Relaxed structures from a DFT study of Pd on Si's site in SiC (P63mc)

They can include metastable forms and reference structures, such as a clean host or a free molecule. Learned potentials proposed many of the starting structures, and made any amorphous part.

A periodic cell (C200PdSi199, net moment 2 μB), relaxed in DD-r2SCAN (15.1% exact exchange):
400
Lattice="15.3472 0 0 -7.6736 13.291 0 0 0 20.0951" pbc="T T T"
Si 6.139 5.317 -0.001
Si 9.207 5.317 -0.001
Si -4.605 7.975 -0.001
Si 4.605 7.975 -0.001
Si 7.673 7.975 -0.001
Si -6.139 10.633 -0.001
Si -3.07 10.632 -0.002
Si 0 10.632 -0.002
Si 3.069 10.632 -0.002
Si 6.139 10.633 -0.001
C 0 -0.001 1.881
C 6.139 -0.001 1.881
C 9.207 -0.001 1.881
C 1.537 2.656 1.878
C 4.608 2.659 1.876
C 7.673 2.658 1.881
C 10.738 2.659 1.876
C 13.81 2.656 1.878
C 0 5.316 1.878
C 3.072 5.317 1.879
C 6.139 5.317 1.883
C 9.207 5.317 1.883
C 12.275 5.317 1.879
C -4.605 7.975 1.883
C -1.537 7.975 1.879
C 1.536 7.975 1.879
C 4.605 7.975 1.883
C 7.673 7.975 1.884
C -6.139 10.633 1.883
C -3.07 10.631 1.882
C 0 10.632 1.882
C 3.069 10.631 1.882
C 6.139 10.633 1.883
C -4.603 13.287 1.876
C 4.603 13.287 1.876
Si 0 1.771 2.507
Si 3.077 1.768 2.497
Si 6.14 1.771 2.509
Si 9.206 1.771 2.508
Si 12.269 1.768 2.497
Si -1.539 4.43 2.501
Si 1.539 4.43 2.501
Si 4.605 4.429 2.509
Si 7.673 4.43 2.511
Si 10.741 4.429 2.509
Si -3.071 7.088 2.51
Si 0 7.091 2.5
Si 3.07 7.088 2.51
Si 6.139 7.089 2.512
Si 9.208 7.089 2.512
Si -4.605 9.747 2.511
Si -1.535 9.746 2.51
Si 1.535 9.746 2.51
Si 4.604 9.747 2.511
Si 7.673 9.747 2.512
Si -6.139 12.406 2.51
Si -3.069 12.403 2.509
Si 0 12.404 2.51
Si 3.068 12.403 2.509
Si 6.138 12.406 2.51
C 0 1.775 4.397
C 3.086 1.764 4.376
C 6.142 1.77 4.398
C 9.204 1.77 4.398
C 12.26 1.763 4.376
C -1.541 4.43 4.389
C 1.541 4.431 4.388
C 4.606 4.429 4.401
C 7.673 4.43 4.402
C 10.741 4.429 4.401
C -3.071 7.088 4.401
C 0 7.096 4.387
C 3.071 7.088 4.401
C 6.139 7.089 4.402
C 9.207 7.089 4.402
C -4.605 9.747 4.402
C -1.535 9.745 4.4
C 1.534 9.745 4.4
C 4.605 9.747 4.402
C 7.673 9.749 4.402
C -6.139 12.408 4.402
C -3.067 12.402 4.399
C 0 12.402 4.4
C 3.066 12.401 4.399
C 6.138 12.408 4.402
Si 0 0.006 5.022
Si 3.074 0 5.016
Si 12.273 0 5.016
Si 1.55 2.655 4.993
Si 4.61 2.656 5.02
Si 7.673 2.657 5.021
Si 10.737 2.655 5.019
Si 13.796 2.654 4.994
Si 0 5.312 4.981
Si 3.072 5.316 5.021
Si 6.14 5.317 5.023
Si 9.207 5.316 5.023
Si 12.275 5.316 5.022
Si -4.606 7.976 5.023
Si -1.536 7.973 5.019
Si 1.536 7.973 5.019
Si 4.605 7.976 5.023
Si 7.673 7.976 5.023
Si -6.139 10.636 5.023
Si -3.069 10.631 5.021
Si 0 10.63 5.022
Si 3.068 10.631 5.021
Si 6.139 10.636 5.023
Si -1.534 13.289 5.021
Si 1.533 13.289 5.021
C 1.704 2.601 6.833
C 13.64 2.597 6.833
C 0.002 5.431 6.845
C -0.001 0.01 6.91
C 4.636 2.657 6.905
C 7.673 2.657 6.906
C 10.71 2.657 6.905
C 3.082 5.318 6.908
C 6.143 5.319 6.908
C 9.204 5.319 6.908
C 12.265 5.317 6.908
C -1.537 7.978 6.905
C 1.537 7.979 6.905
C 4.608 7.978 6.908
C 7.674 7.978 6.908
C 10.74 7.978 6.908
C -6.14 10.637 6.908
C -3.067 10.631 6.905
C 0 10.629 6.907
C 3.066 10.631 6.905
C 6.14 10.637 6.908
C -4.59 13.282 6.903
C -1.532 13.287 6.906
C 1.531 13.287 6.905
C 4.589 13.281 6.903
Si 1.548 0.877 7.541
Si 4.613 0.888 7.536
Si 7.673 0.885 7.535
Si 10.733 0.887 7.535
Si 13.797 0.876 7.541
Pd 0 3.527 7.519
Si 3.108 3.549 7.542
Si 6.151 3.546 7.537
Si 9.195 3.546 7.537
Si 12.238 3.548 7.542
Si -1.559 6.204 7.548
Si 1.56 6.205 7.548
Si 4.612 6.207 7.537
Si 7.674 6.207 7.537
Si 10.735 6.207 7.537
Si -3.074 8.862 7.538
Si 0 8.859 7.538
Si 3.074 8.862 7.538
Si 6.141 8.865 7.537
Si 9.206 8.865 7.537
Si -4.602 11.515 7.537
Si -1.533 11.517 7.535
Si 1.533 11.517 7.535
Si 4.601 11.514 7.537
Si 7.673 11.525 7.537
C 1.538 0.891 9.429
C 4.607 0.887 9.427
C 7.673 0.887 9.426
C 10.74 0.887 9.426
C 13.808 0.89 9.429
C 3.078 3.545 9.431
C 6.142 3.546 9.428
C 9.205 3.546 9.428
C 12.268 3.545 9.431
C -1.536 6.202 9.432
C 1.536 6.203 9.432
C 4.606 6.205 9.428
C 7.674 6.206 9.427
C 10.741 6.205 9.428
C -3.07 8.861 9.427
C 0 8.86 9.427
C 3.07 8.861 9.427
C 6.139 8.864 9.427
C 9.208 8.864 9.427
C -4.603 11.52 9.427
C -1.534 11.519 9.426
C 1.534 11.518 9.426
C 4.603 11.52 9.427
C 7.673 11.524 9.427
C -0.001 3.548 9.617
Si 0 0.006 10.049
Si 3.072 0.002 10.049
Si 6.14 0 10.048
Si 9.207 0 10.048
Si 12.275 0.002 10.049
Si 7.673 2.659 10.049
Si 6.14 5.318 10.049
Si 9.207 5.318 10.049
Si -4.606 7.976 10.049
Si 4.605 7.976 10.049
Si 7.673 7.977 10.048
Si -6.139 10.636 10.048
Si -3.069 10.634 10.048
Si 0 10.633 10.048
Si 3.069 10.634 10.048
Si 6.139 10.636 10.048
Si 1.549 2.659 10.072
Si 4.609 2.658 10.051
Si 10.738 2.658 10.051
Si 13.797 2.659 10.072
Si 0 5.328 10.077
Si 3.072 5.316 10.052
Si 12.275 5.315 10.052
Si -1.536 7.976 10.05
Si 1.535 7.976 10.05
C 0 0.003 11.933
C 3.071 0 11.934
C 6.139 0 11.932
C 9.207 0 11.932
C 12.275 0 11.934
C 4.607 2.658 11.936
C 7.673 2.658 11.933
C 10.739 2.658 11.935
C -3.07 5.317 11.935
C 3.07 5.317 11.935
C 6.139 5.318 11.933
C 9.208 5.318 11.933
C -4.605 7.976 11.932
C -1.535 7.977 11.934
C 1.535 7.977 11.935
C 4.604 7.976 11.933
C 7.673 7.976 11.932
C -6.139 10.635 11.932
C -3.07 10.634 11.932
C 0 10.633 11.932
C 3.069 10.634 11.932
C 6.139 10.635 11.932
C 1.547 2.654 11.957
C 13.8 2.653 11.957
C 0 5.332 11.959
Si 0 1.774 12.567
Si 3.076 1.77 12.572
Si 6.14 1.772 12.562
Si 9.206 1.772 12.562
Si 12.27 1.77 12.572
Si -1.536 4.432 12.569
Si 1.536 4.432 12.569
Si 4.605 4.43 12.562
Si 7.673 4.431 12.561
Si 10.742 4.43 12.562
Si -3.07 7.09 12.562
Si 0 7.097 12.574
Si 3.07 7.09 12.562
Si 6.139 7.09 12.561
Si 9.208 7.09 12.561
Si -4.605 9.748 12.56
Si -1.536 9.748 12.561
Si 1.535 9.748 12.561
Si 4.604 9.748 12.56
Si 7.673 9.749 12.56
Si -6.139 12.407 12.561
Si -3.069 12.405 12.561
Si 0 12.405 12.56
Si 3.068 12.405 12.561
Si 6.138 12.407 12.561
C 7.673 9.748 14.45
C 0 1.772 14.456
C 3.074 1.77 14.459
C 6.14 1.772 14.452
C 9.207 1.772 14.452
C 12.273 1.77 14.459
C -1.536 4.432 14.457
C 1.536 4.432 14.457
C 4.605 4.431 14.452
C 7.673 4.431 14.451
C 10.742 4.43 14.452
C -3.07 7.09 14.452
C 0 7.094 14.46
C 3.069 7.09 14.452
C 6.139 7.089 14.45
C 9.208 7.089 14.45
C -4.605 9.748 14.45
C -1.535 9.748 14.451
C 1.535 9.748 14.451
C 4.604 9.748 14.45
C -6.139 12.406 14.451
C -3.069 12.405 14.451
C 0 12.405 14.45
C 3.069 12.405 14.451
C 6.138 12.406 14.451
Si 0 0 15.072
Si 3.07 -0.001 15.074
Si 6.139 0 15.071
Si 9.208 0 15.071
Si 12.276 -0.001 15.074
Si 1.536 2.658 15.074
Si 4.606 2.658 15.074
Si 7.673 2.658 15.071
Si 10.741 2.658 15.074
Si 13.811 2.658 15.074
Si -3.071 5.317 15.073
Si 0 5.319 15.074
Si 3.07 5.317 15.073
Si 6.139 5.317 15.071
Si 9.208 5.317 15.071
Si -4.605 7.976 15.071
Si -1.536 7.977 15.074
Si 1.535 7.977 15.075
Si 4.604 7.976 15.071
Si 7.673 7.976 15.071
Si -6.139 10.634 15.071
Si -3.07 10.633 15.071
Si 0 10.633 15.071
Si 3.069 10.633 15.071
Si 6.139 10.634 15.071
C 0 -0.001 16.956
C 3.07 -0.001 16.956
C 6.139 0 16.955
C 9.208 0 16.955
C 12.277 -0.001 16.956
C -1.536 2.658 16.957
C 1.535 2.658 16.957
C 4.605 2.659 16.957
C 7.673 2.659 16.955
C 10.741 2.659 16.957
C -3.071 5.317 16.956
C 0 5.317 16.957
C 3.07 5.317 16.956
C 6.139 5.317 16.955
C 9.207 5.317 16.955
C -4.605 7.975 16.955
C -1.536 7.976 16.957
C 1.536 7.976 16.957
C 4.605 7.975 16.955
C 7.673 7.975 16.955
C -6.139 10.633 16.955
C -3.07 10.633 16.955
C 0 10.633 16.955
C 3.069 10.633 16.955
C 6.139 10.633 16.955
Si 1.535 0.885 17.583
Si 4.604 0.886 17.583
Si 7.673 0.886 17.583
Si 10.742 0.886 17.583
Si 13.812 0.885 17.583
Si 0 3.544 17.583
Si 3.07 3.545 17.583
Si 6.14 3.545 17.583
Si 9.207 3.545 17.583
Si 12.277 3.545 17.583
Si -1.536 6.203 17.583
Si 1.535 6.203 17.583
Si 4.605 6.203 17.583
Si 7.673 6.203 17.583
Si 10.742 6.203 17.583
Si -3.071 8.861 17.583
Si 0 8.861 17.583
Si 3.07 8.861 17.583
Si 6.139 8.861 17.583
Si 9.208 8.861 17.583
Si -4.605 11.518 17.583
Si -1.535 11.519 17.583
Si 1.535 11.519 17.583
Si 4.604 11.518 17.583
Si 7.673 11.519 17.583
C 1.535 0.885 19.472
C 4.604 0.886 19.472
C 7.673 0.886 19.472
C 10.742 0.886 19.472
C 13.812 0.885 19.472
C 0 3.544 19.472
C 3.07 3.544 19.472
C 6.14 3.546 19.471
C 9.207 3.546 19.471
C 12.277 3.544 19.472
C -1.536 6.202 19.472
C 1.535 6.202 19.472
C 4.605 6.203 19.473
C 7.673 6.203 19.473
C 10.741 6.203 19.473
C -3.071 8.861 19.473
C 0 8.86 19.473
C 3.07 8.861 19.473
C 6.139 8.861 19.473
C 9.208 8.861 19.474
C -4.604 11.517 19.472
C -1.535 11.518 19.473
C 1.535 11.518 19.473
C 4.604 11.517 19.472
C 7.673 11.518 19.473
Si 0 -0.001 20.092
Si 6.139 0 20.093
Si 9.208 0 20.093
Si -1.536 2.657 20.09
Si 1.535 2.657 20.09
Si 4.606 2.659 20.09
Si 7.673 2.659 20.093
Si 10.74 2.659 20.09
Si 0 5.316 20.09
Si 3.071 5.317 20.091
Si 12.276 5.317 20.091
Si -1.536 7.975 20.091
Si 1.536 7.975 20.091
Si -4.604 13.289 20.09
Si 4.603 13.289 20.09

A periodic cell (C200PdSi199, charge -1, net moment 3 μB), relaxed in DD-r2SCAN (15.1% exact exchange):
400
Lattice="15.3472 0 0 -7.6736 13.291 0 0 0 20.0951" pbc="T T T"
Si -0.001 0 0
Si 6.138 0 -0.001
Si 9.208 0 -0.001
Si -1.535 2.659 0
Si 1.534 2.659 0
Si 7.673 2.659 -0.001
Si -3.07 5.317 0
Si -0.001 5.317 0
Si 3.069 5.317 0
Si 6.139 5.317 0.001
Si 9.208 5.317 0.001
Si -4.605 7.975 0.001
Si 4.604 7.975 0.001
Si 7.673 7.975 0.001
Si -6.14 10.633 0.001
Si -3.071 10.633 -0.001
Si -0.001 10.633 -0.001
Si 3.07 10.633 -0.001
Si 6.139 10.633 0.001
C -0.001 -0.001 1.881
C 6.139 0 1.881
C 9.207 0 1.881
C 1.536 2.658 1.88
C 4.607 2.66 1.876
C 7.673 2.659 1.881
C 10.739 2.66 1.876
C 13.81 2.658 1.88
C -3.071 5.317 1.881
C -0.001 5.319 1.88
C 3.07 5.317 1.881
C 6.139 5.317 1.883
C 9.207 5.317 1.883
C -4.605 7.975 1.883
C -1.538 7.978 1.876
C 1.537 7.978 1.876
C 4.604 7.975 1.883
C 7.673 7.975 1.884
C -6.14 10.633 1.883
C -3.07 10.633 1.881
C -0.001 10.634 1.881
C 3.069 10.633 1.881
C 6.138 10.633 1.883
C -4.604 13.288 1.876
C 4.603 13.288 1.876
Si -0.001 1.772 2.514
Si 3.075 1.769 2.503
Si 6.139 1.773 2.511
Si 9.207 1.773 2.511
Si 12.271 1.769 2.503
Si -1.536 4.431 2.514
Si 1.534 4.431 2.514
Si 4.603 4.43 2.513
Si 7.673 4.431 2.513
Si 10.743 4.43 2.513
Si -3.069 7.089 2.513
Si -0.001 7.096 2.503
Si 3.068 7.089 2.513
Si 6.138 7.089 2.514
Si 9.208 7.089 2.514
Si -4.605 9.747 2.513
Si -1.536 9.747 2.511
Si 1.534 9.747 2.511
Si 4.603 9.747 2.513
Si 7.673 9.747 2.514
Si -6.139 12.406 2.513
Si -3.07 12.405 2.511
Si -0.001 12.405 2.511
Si 3.069 12.405 2.511
Si 6.138 12.406 2.513
C -0.001 1.771 4.397
C 3.085 1.763 4.376
C 6.141 1.772 4.398
C 9.205 1.772 4.398
C 12.261 1.763 4.376
C -1.536 4.431 4.397
C 1.535 4.431 4.397
C 4.604 4.43 4.402
C 7.673 4.431 4.402
C 10.742 4.43 4.402
C -3.069 7.089 4.402
C -0.001 7.107 4.376
C 3.068 7.089 4.402
C 6.138 7.089 4.403
C 9.208 7.089 4.403
C -4.605 9.747 4.402
C 4.604 9.747 4.402
C 7.673 9.747 4.403
C -1.536 9.75 4.398
C 1.535 9.75 4.398
C -6.139 12.406 4.402
C -3.068 12.403 4.398
C -0.001 12.405 4.399
C 3.067 12.403 4.398
C 6.138 12.406 4.402
Si -0.001 0.005 5.028
Si 3.072 0.001 5.023
Si 6.139 0 5.022
Si 9.207 0 5.022
Si 12.274 0.001 5.023
Si 1.546 2.652 5.014
Si 4.605 2.655 5.023
Si 7.673 2.657 5.023
Si 10.741 2.655 5.023
Si 13.8 2.652 5.014
Si -3.066 5.314 5.028
Si -0.001 5.33 5.014
Si 3.065 5.314 5.028
Si 6.137 5.315 5.025
Si 9.209 5.316 5.025
Si -4.603 7.975 5.025
Si -1.533 7.978 5.023
Si 1.532 7.978 5.023
Si 4.602 7.975 5.025
Si 7.673 7.975 5.025
Si -6.139 10.635 5.025
Si -3.069 10.634 5.023
Si -0.001 10.634 5.022
Si 3.068 10.634 5.023
Si 6.138 10.635 5.025
C 1.701 2.563 6.839
C 13.646 2.563 6.839
C -0.001 5.509 6.839
C 6.141 -0.001 6.906
C 9.205 -0.001 6.906
C 4.631 2.658 6.907
C 7.673 2.658 6.907
C 10.715 2.658 6.907
C 3.072 5.319 6.909
C 6.14 5.318 6.909
C 9.206 5.318 6.909
C 12.274 5.319 6.909
C -1.549 7.999 6.907
C 1.547 7.999 6.907
C 4.606 7.976 6.909
C 7.673 7.975 6.908
C 10.74 7.976 6.909
C -3.07 10.633 6.907
C -0.001 10.636 6.906
C 3.069 10.633 6.907
C 6.138 10.631 6.909
C 9.208 10.631 6.909
C -4.59 13.268 6.907
C 4.589 13.268 6.907
C 7.673 13.288 6.909
Si 1.546 0.878 7.535
Si 4.605 0.886 7.533
Si 7.673 0.886 7.534
Si 10.741 0.886 7.533
Si 13.8 0.878 7.535
Pd -0.001 3.545 7.528
Si 3.082 3.539 7.535
Si 6.146 3.544 7.535
Si 9.2 3.544 7.535
Si 12.264 3.539 7.535
Si -1.537 6.217 7.535
Si 1.536 6.217 7.535
Si 4.602 6.202 7.535
Si 7.673 6.204 7.536
Si 10.744 6.202 7.535
Si -3.073 8.868 7.535
Si -0.001 8.863 7.533
Si 3.072 8.868 7.535
Si 6.139 8.861 7.536
Si 9.207 8.861 7.536
Si -4.6 11.513 7.535
Si -1.535 11.519 7.534
Si 1.534 11.519 7.534
Si 4.599 11.513 7.535
Si 7.673 11.522 7.535
C 1.538 0.885 9.429
C 4.605 0.886 9.426
C 7.673 0.886 9.426
C 10.741 0.886 9.426
C 13.808 0.885 9.429
C 3.072 3.542 9.429
C 6.14 3.545 9.428
C 9.206 3.545 9.428
C 12.274 3.543 9.429
C -1.535 6.207 9.429
C 1.534 6.207 9.429
C 4.604 6.203 9.427
C 7.673 6.203 9.427
C 10.742 6.203 9.427
C -3.071 8.863 9.428
C -0.001 8.862 9.426
C 3.07 8.863 9.428
C 6.139 8.861 9.427
C 9.207 8.861 9.427
C -4.604 11.517 9.428
C -1.535 11.519 9.426
C 1.534 11.519 9.426
C 4.603 11.517 9.428
C 7.673 11.519 9.427
C -0.001 3.545 9.62
Si -0.001 0.006 10.044
Si 3.068 0.001 10.046
Si 6.138 0.001 10.045
Si 9.208 0.001 10.045
Si 12.278 0.002 10.046
Si 4.602 2.659 10.046
Si 7.673 2.659 10.047
Si 10.744 2.659 10.046
Si -3.065 5.314 10.044
Si 3.064 5.314 10.044
Si 6.137 5.317 10.046
Si 9.209 5.317 10.046
Si -4.604 7.974 10.046
Si -1.535 7.973 10.046
Si 1.534 7.973 10.046
Si 4.603 7.974 10.046
Si 7.673 7.975 10.046
Si -6.14 10.634 10.046
Si -3.07 10.633 10.047
Si -0.001 10.632 10.045
Si 3.069 10.633 10.047
Si 6.139 10.634 10.046
Si 1.536 2.657 10.065
Si 13.81 2.657 10.065
Si -0.001 5.319 10.064
C -0.001 0.001 11.933
C 3.071 -0.001 11.935
C 6.139 0 11.932
C 9.207 0 11.932
C 12.275 -0.001 11.935
C 4.606 2.657 11.935
C 7.673 2.658 11.933
C 10.74 2.657 11.935
C -3.07 5.317 11.933
C 3.068 5.317 11.933
C 6.138 5.317 11.932
C 9.208 5.317 11.932
C -4.605 7.975 11.932
C -1.535 7.978 11.935
C 1.534 7.978 11.935
C 4.603 7.975 11.932
C 7.673 7.975 11.932
C -6.139 10.633 11.932
C -3.07 10.634 11.933
C -0.001 10.634 11.932
C 3.068 10.634 11.933
C 6.138 10.633 11.932
C 1.548 2.651 11.958
C 13.798 2.651 11.958
C -0.001 5.333 11.958
Si -0.001 1.774 12.564
Si 3.074 1.77 12.57
Si 6.139 1.773 12.559
Si 9.207 1.773 12.559
Si 12.272 1.77 12.57
Si -1.534 4.43 12.564
Si 1.533 4.43 12.564
Si 4.602 4.43 12.559
Si 7.673 4.431 12.559
Si 10.744 4.43 12.559
Si -3.069 7.088 12.559
Si -0.001 7.095 12.57
Si 3.067 7.088 12.559
Si 6.138 7.089 12.559
Si 9.208 7.089 12.558
Si -4.605 9.747 12.558
Si -1.536 9.748 12.559
Si 1.534 9.748 12.559
Si 4.603 9.747 12.559
Si 7.673 9.748 12.558
Si -6.139 12.407 12.559
Si -3.07 12.405 12.559
Si -0.001 12.405 12.558
Si 3.069 12.405 12.559
Si 6.138 12.407 12.559
C 6.138 7.089 14.45
C 9.208 7.089 14.45
C 7.673 9.747 14.45
C -0.001 1.771 14.457
C 3.074 1.77 14.46
C 6.139 1.772 14.451
C 9.207 1.772 14.451
C 12.272 1.77 14.46
C -1.536 4.431 14.456
C 1.535 4.431 14.457
C 4.604 4.43 14.451
C 7.673 4.431 14.45
C 10.742 4.43 14.451
C -3.07 7.089 14.451
C -0.001 7.095 14.46
C 3.069 7.089 14.451
C -4.605 9.747 14.45
C -1.535 9.748 14.451
C 1.534 9.748 14.451
C 4.604 9.747 14.45
C -6.139 12.405 14.451
C -3.069 12.405 14.451
C -0.001 12.405 14.45
C 3.068 12.405 14.451
C 6.138 12.405 14.451
Si -0.001 0.001 15.072
Si 3.07 -0.001 15.073
Si 6.139 0 15.07
Si 9.207 0 15.07
Si 12.276 -0.001 15.073
Si 1.535 2.658 15.072
Si 4.605 2.658 15.073
Si 7.673 2.658 15.07
Si 10.741 2.658 15.073
Si 13.811 2.658 15.072
Si -3.07 5.317 15.072
Si -0.001 5.318 15.072
Si 3.069 5.317 15.072
Si 6.138 5.317 15.07
Si 9.208 5.317 15.07
Si -4.604 7.975 15.07
Si -1.536 7.977 15.073
Si 1.535 7.977 15.073
Si 4.603 7.975 15.07
Si 7.673 7.975 15.07
Si -6.139 10.634 15.07
Si -3.07 10.633 15.07
Si -0.001 10.634 15.07
Si 3.069 10.633 15.07
Si 6.138 10.634 15.07
C -0.001 -0.001 16.956
C 3.069 -0.001 16.957
C 6.139 0 16.955
C 9.208 0 16.955
C 12.277 -0.001 16.957
C -1.536 2.658 16.957
C 1.535 2.658 16.957
C 4.605 2.659 16.957
C 7.673 2.659 16.954
C 10.741 2.659 16.957
C -3.071 5.317 16.956
C -0.001 5.317 16.957
C 3.07 5.317 16.956
C 6.139 5.317 16.955
C 9.207 5.317 16.955
C -4.605 7.975 16.955
C -1.536 7.976 16.957
C 1.535 7.976 16.957
C 4.604 7.975 16.955
C 7.673 7.975 16.955
C -6.14 10.633 16.955
C -3.07 10.633 16.954
C -0.001 10.633 16.955
C 3.069 10.633 16.954
C 6.139 10.633 16.955
Si 1.534 0.886 17.584
Si 4.604 0.886 17.583
Si 7.673 0.887 17.583
Si 10.742 0.886 17.583
Si 13.812 0.886 17.584
Si -0.001 3.545 17.584
Si 3.069 3.545 17.584
Si 6.139 3.546 17.583
Si 9.207 3.546 17.583
Si 12.277 3.545 17.584
Si -1.536 6.203 17.584
Si 1.534 6.203 17.584
Si 4.604 6.203 17.584
Si 7.673 6.203 17.584
Si 10.742 6.203 17.584
Si -3.071 8.861 17.583
Si -0.001 8.861 17.584
Si 3.07 8.861 17.583
Si 6.139 8.861 17.584
Si 9.208 8.861 17.584
Si -4.605 11.518 17.583
Si -1.536 11.519 17.583
Si 1.534 11.519 17.583
Si 4.604 11.518 17.583
Si 7.673 11.519 17.584
C 1.534 0.886 19.472
C 4.604 0.886 19.472
C 7.673 0.887 19.472
C 10.742 0.886 19.472
C 13.812 0.886 19.472
C -0.001 3.545 19.472
C 3.069 3.545 19.472
C 6.14 3.546 19.472
C 9.206 3.546 19.472
C 12.277 3.545 19.472
C -1.536 6.203 19.472
C 1.535 6.203 19.472
C 4.604 6.203 19.473
C 7.673 6.203 19.473
C 10.742 6.203 19.473
C -3.072 8.862 19.472
C -0.001 8.861 19.472
C 3.071 8.862 19.472
C 6.139 8.861 19.473
C 9.207 8.861 19.473
C -4.605 11.518 19.471
C -1.536 11.519 19.472
C 1.534 11.519 19.472
C 4.604 11.518 19.471
C 7.673 11.518 19.473
Si 4.605 2.66 20.092
Si 10.741 2.66 20.092
Si -1.537 7.976 20.092
Si 1.536 7.976 20.092
Si -4.605 13.29 20.092
Si 4.604 13.29 20.092
